Relaxed surfaces of ScZr3Ru4 (Im-3m)

Miller indices refer to the conventional cell with roughly a = 6.5 Å. A slab's termination, or an adsorbate's site, needn't be the most stable one. Unless it was free, the lattice is the bulk crystal's, which may come from another functional.

A (110) slab (12 Ru, 3 Sc and 9 Zr atoms), relaxed in r2SCAN with the first 8 atoms held:
24
Lattice="5.6171 0 0 -1.8724 5.2959 0 0 0 26.466" pbc="T T F"
Ru 0.936 1.324 12.086
Zr 3.745 1.324 12.086
Zr 0 3.972 12.086
Ru 2.809 3.972 12.086
Sc 0 0 14.38
Ru 2.809 0 14.38
Ru -0.936 2.648 14.38
Zr 1.872 2.648 14.38
Zr 3.703 1.354 7.507
Zr 0.042 3.942 7.507
Ru 0.916 1.296 7.657
Ru 2.828 4 7.657
Zr 0 0 9.771
Ru 2.809 0 9.785
Ru -0.936 2.648 9.785
Sc 1.872 2.648 9.802
Ru 0.934 1.32 16.68
Zr 3.74 1.328 16.69
Zr 0.005 3.968 16.69
Ru 2.811 3.976 16.68
Ru 2.809 0 18.791
Ru -0.936 2.648 18.791
Zr 0 0 18.954
Sc 1.872 2.648 18.986

A (211) slab (16 Ru, 4 Sc and 12 Zr atoms), relaxed in r2SCAN with the first 16 atoms held:
32
Lattice="5.6171 0 0 0 9.1728 0 0 0 24.2678" pbc="T T F"
Zr 1.872 2.293 10.148
Ru 4.681 2.293 10.148
Zr 1.872 6.88 10.148
Ru 4.681 6.88 10.148
Zr 0 0 11.472
Ru 2.809 0 11.472
Sc 0 4.586 11.472
Ru 2.809 4.586 11.472
Ru 0.936 2.293 12.796
Zr 3.745 2.293 12.796
Ru 0.936 6.88 12.796
Zr 3.745 6.88 12.796
Sc 1.872 0 14.12
Ru 4.681 0 14.12
Zr 1.872 4.586 14.12
Ru 4.681 4.586 14.12
Zr 5.545 2.276 7.605
Zr 5.545 6.897 7.605
Ru 2.875 2.334 7.774
Ru 2.875 6.839 7.774
Ru 0.819 0 8.844
Sc 3.649 0 8.778
Ru 0.813 4.586 8.796
Zr 3.678 4.586 8.78
Ru 2.925 2.263 15.412
Ru 2.925 6.909 15.412
Zr 0.085 2.295 15.5
Zr 0.085 6.878 15.5
Ru 0.773 0 16.532
Ru 0.888 4.586 16.488
Zr 3.787 0 16.649
Sc 3.756 4.586 16.686

A (321) slab (24 Ru, 6 Sc and 18 Zr atoms), relaxed in r2SCAN with the first 16 atoms held:
48
Lattice="5.6171 0 0 -1.8724 14.0116 0 0 0 24.5342" pbc="T T F"
Zr 1.872 5.505 10.967
Ru 4.681 5.505 10.967
Ru 0.936 12.51 10.967
Zr 3.745 12.51 10.967
Sc 0 3.002 11.834
Ru 2.809 3.002 11.834
Ru -0.936 10.008 11.834
Zr 1.872 10.008 11.834
Ru 0.936 0.5 12.7
Zr 3.745 0.5 12.7
Zr 0 7.506 12.7
Ru 2.809 7.506 12.7
Ru 0.936 5.004 13.567
Zr 3.745 5.004 13.567
Sc 0 12.01 13.567
Ru 2.809 12.01 13.567
Zr -0.032 1.529 7.645
Zr 1.896 8.521 7.672
Ru 2.981 1.468 7.784
Ru -0.691 8.404 7.754
Zr -0.01 5.985 8.34
Sc 1.866 12.972 8.325
Ru 2.728 6.092 8.526
Ru -1.001 13.109 8.533
Ru 0.839 3.473 9.232
Zr 3.668 3.53 9.184
Zr -0.096 10.521 9.175
Ru 2.717 10.466 9.283
Zr 1.894 0.99 10.118
Ru 4.688 0.999 10.127
Ru 0.947 8.01 10.137
Sc 3.775 7.992 10.143
Zr 1.856 2.511 14.41
Ru 4.677 2.492 14.404
Ru 0.923 9.496 14.405
Zr 3.72 9.528 14.42
Ru 2.907 0.002 15.246
Ru -0.845 7.034 15.262
Zr -1.773 13.981 15.349
Sc 1.974 6.989 15.355
Ru 2.91 4.408 15.994
Ru -0.872 11.367 16.041
Zr -0.001 4.527 16.177
Zr 1.825 11.558 16.198
Ru 0.791 2.104 16.735
Ru 2.613 9.187 16.781
Sc 3.739 1.96 16.913
Zr 0.029 8.967 16.896

A (100) slab (16 Ru, 4 Sc and 12 Zr atoms), relaxed in r2SCAN:
32
Lattice="6.4861 0 0 0 6.4861 0 0 0 27.9723" pbc="T T F"
Ru 4.82 1.667 7.866
Ru 1.667 4.82 7.866
Sc 0 0 9.089
Zr 3.243 0 9.106
Zr 0 3.243 9.106
Zr 3.243 3.243 9.122
Ru 1.624 1.624 10.725
Ru 4.862 4.862 10.725
Ru 4.879 1.607 10.788
Ru 1.607 4.879 10.788
Zr 0 0 12.358
Zr 3.243 0 12.356
Zr 0 3.243 12.356
Sc 3.243 3.243 12.359
Ru 1.617 1.617 13.977
Ru 4.86 1.626 13.995
Ru 1.626 4.86 13.995
Ru 4.869 4.869 13.977
Sc 0 0 15.613
Zr 3.243 0 15.616
Zr 0 3.243 15.616
Zr 3.243 3.243 15.614
Ru 1.636 1.636 17.184
Ru 4.867 1.619 17.248
Ru 1.619 4.867 17.248
Ru 4.85 4.85 17.184
Zr 0 0 18.85
Zr 3.243 0 18.866
Zr 0 3.243 18.866
Sc 3.243 3.243 18.883
Ru 1.577 1.577 20.107
Ru 4.91 4.91 20.107
